Relaxed structures from a DFT study of a free-standing (111) film of 5 cation layers cut from non-polar orthorhombic (Pbcn) ZrO2; indexed on a 5.0 × 5.6 × 5.2 Å cell, with 1 HF taken up on each face per 48 Å² cell

They can include metastable forms, forms that only their symmetry keeps from distorting, and reference structures, such as a clean host or a free molecule. Many lattices were held, and may come from another functional. Learned potentials proposed many of the starting structures, and made any amorphous part.

A film (2 F, 2 H, 40 O and 20 Zr atoms), relaxed in r2SCAN+rVV10:
64
Lattice="7.2216 0 0 -3.5017 6.6749 0 0 0 29.9" pbc="T T F"
F 4.302 2.676 7.024
H 5.801 1.58 7.075
O 6.509 1.185 7.613
O 0.857 5.637 8.039
O 2.039 1.105 8.058
O 4.193 5.271 8.553
Zr -1.019 5.955 8.696
Zr 0.701 2.39 8.801
Zr 4.293 3.139 8.926
O -0.939 3.707 8.869
Zr 2.448 6.303 8.956
O 2.296 3.499 9.519
O 4.55 1.229 9.714
O 0.178 1.034 10.126
O -0.833 6.022 10.688
O 2.087 5.84 10.972
O 4.413 3.67 11.12
Zr 4.173 0.678 11.66
O 0.431 3.36 11.668
Zr 2.438 3.977 11.695
O 2.507 1.811 12.049
Zr 0.522 1.188 12.126
Zr -1.205 4.51 12.076
O 5.756 1.492 12.662
O -2.732 5.957 12.793
O 0.219 5.852 13.079
O 2.645 4.09 13.74
O -1.611 3.942 14.042
O 0.634 1.763 14.221
O 3.883 1.444 14.792
Zr 5.866 2.062 14.811
Zr 4.1 5.392 14.757
Zr 2.252 2.611 15.144
Zr 0.486 5.941 15.09
O 2.469 6.559 15.109
O -1.504 6.242 15.681
O 0.743 4.062 15.86
O 3.709 3.912 16.161
O -1.087 2.151 16.822
O 1.863 2.046 17.109
O 0.597 6.512 17.24
Zr 2.11 0.14 17.775
Zr 0.337 3.492 17.824
O 3.845 6.193 17.852
Zr 5.681 0.65 18.241
Zr 3.916 4.026 18.206
O -1.3 4.643 18.23
O 1.94 4.334 18.782
O 4.266 2.164 18.93
O -0.035 1.981 19.214
O 2.455 0.292 19.776
O 5.305 0.1 20.187
O 4.058 4.508 20.381
Zr 3.907 1.698 20.945
O 0.071 4.297 21.032
Zr 2.06 4.863 20.974
Zr -1.57 5.614 21.104
Zr 0.151 2.05 21.205
O 2.162 2.733 21.346
O 0.596 0.226 21.846
O 5.496 2.368 21.861
O 3.348 0.143 22.291
H 0.556 6.423 22.825
F 2.054 5.327 22.876

A film (2 F, 2 H, 40 O and 20 Zr atoms), relaxed in r2SCAN+rVV10:
64
Lattice="7.2216 0 0 -3.5017 6.6749 0 0 0 30.1" pbc="T T F"
H 5.793 1.586 7.03
F 4.291 2.684 6.983
O 6.501 1.191 7.567
O 2.032 1.11 8.018
O 0.85 5.643 8
O 4.185 5.279 8.516
Zr -1.026 5.96 8.657
Zr 0.693 2.397 8.755
O -0.947 3.714 8.824
Zr 4.285 3.148 8.884
Zr 2.44 6.313 8.916
O 2.287 3.505 9.478
O 4.542 1.237 9.672
O 0.168 1.046 10.084
O -0.839 6.027 10.648
O 2.079 5.849 10.933
O 4.406 3.68 11.077
Zr 4.164 0.688 11.617
O 0.422 3.372 11.633
Zr 2.43 3.985 11.653
O 2.497 1.818 12
Zr -1.216 4.52 12.04
Zr 0.512 1.201 12.085
O 5.745 1.507 12.619
O -2.74 5.97 12.752
O 0.206 5.866 13.041
O 2.642 4.094 13.696
O -1.625 3.954 14.007
O 0.625 1.776 14.179
Zr 4.088 5.406 14.716
O 3.871 1.463 14.751
Zr 5.858 2.071 14.77
Zr 0.467 5.964 15.048
Zr 2.24 2.625 15.108
O 2.453 6.57 15.053
O -1.519 6.263 15.643
O 0.729 4.081 15.809
O 3.68 3.937 16.126
O -1.101 2.148 16.782
O 1.841 2.057 17.076
O 0.583 6.553 17.202
Zr 2.099 0.146 17.745
Zr 0.318 3.509 17.765
O 3.821 6.233 17.801
O -1.325 4.652 18.131
Zr 5.663 0.673 18.218
Zr 3.872 4.076 18.168
O 1.894 4.385 18.729
O 4.228 2.205 18.906
O -0.075 2.03 19.2
O 2.424 0.249 19.763
O 5.286 0.145 20.18
O 4.039 4.657 20.29
Zr 3.87 1.709 20.882
Zr 2.007 4.893 20.987
O 0.009 4.355 21.14
Zr -1.657 5.65 21.148
Zr 0.095 2.14 21.183
O 2.134 2.77 21.222
O 5.422 2.438 21.81
O 0.663 0.384 21.943
F 3.365 0.192 22.216
O 2.51 5.266 22.828
H 3.016 6.035 23.117

A film (2 F, 2 H, 40 O and 20 Zr atoms), relaxed in r2SCAN+rVV10:
64
Lattice="7.2216 0 0 -3.5017 6.6749 0 0 0 29.1" pbc="T T F"
F 3.127 3.286 7.02
H 1.843 2.248 7.161
O 1.107 1.813 7.644
O 3.428 0.01 8.013
O 5.536 2.369 7.951
O 3.472 5.838 8.249
Zr 1.534 0.066 8.744
Zr 5.226 0.477 8.694
Zr 3.839 3.705 8.817
Zr -0.063 3.101 8.997
O -1.5 4.648 9.274
O 1.838 3.723 9.438
O -0.1 1.248 9.84
O 4.169 2.007 10.019
O 1.366 6.236 10.486
O 2.039 0.19 10.755
O 3.726 4.655 10.905
O -0.09 3.473 11.147
Zr 1.786 4.51 11.487
Zr -1.632 4.891 11.622
Zr 3.845 0.986 11.752
Zr 0.441 1.377 11.885
O 2.281 2.409 12.193
O 5.728 1.243 12.47
O 0.18 5.65 12.623
O -2.564 6.405 12.975
O 5.09 3.86 13.3
O 2.371 4.648 13.571
O 0.307 2.433 13.802
O 3.74 1.216 14.018
Zr 5.599 2.219 14.44
Zr 2.225 2.67 14.441
Zr 4.148 5.355 14.659
Zr 0.774 5.805 14.66
O 6.135 0.134 15.082
O -1.156 5.592 15.298
O 4.001 3.377 15.529
O 1.282 4.165 15.8
O 1.715 1.62 16.125
O -1.03 2.375 16.477
O 4.146 0.107 16.63
O 4.092 5.616 16.907
Zr -1.29 6.648 17.215
Zr 6.029 0.363 17.348
Zr 0.782 3.135 17.478
Zr 4.586 3.514 17.613
O -0.761 4.552 17.953
O 2.646 3.37 18.195
O 0.612 1.16 18.345
O 5.005 1.789 18.614
O 2.202 6.018 19.081
O 2.751 0.102 19.26
O 4.533 4.301 19.662
O 0.649 3.377 19.825
Zr -0.788 4.923 20.102
Zr 2.532 4.319 20.282
Zr 4.646 0.872 20.406
Zr 1.117 1.284 20.356
O 2.898 2.186 20.851
O 6.444 1.341 21.087
O 0.834 5.656 21.149
O -1.959 6.211 21.455
H -2.695 5.777 21.938
F 3.243 4.739 22.08
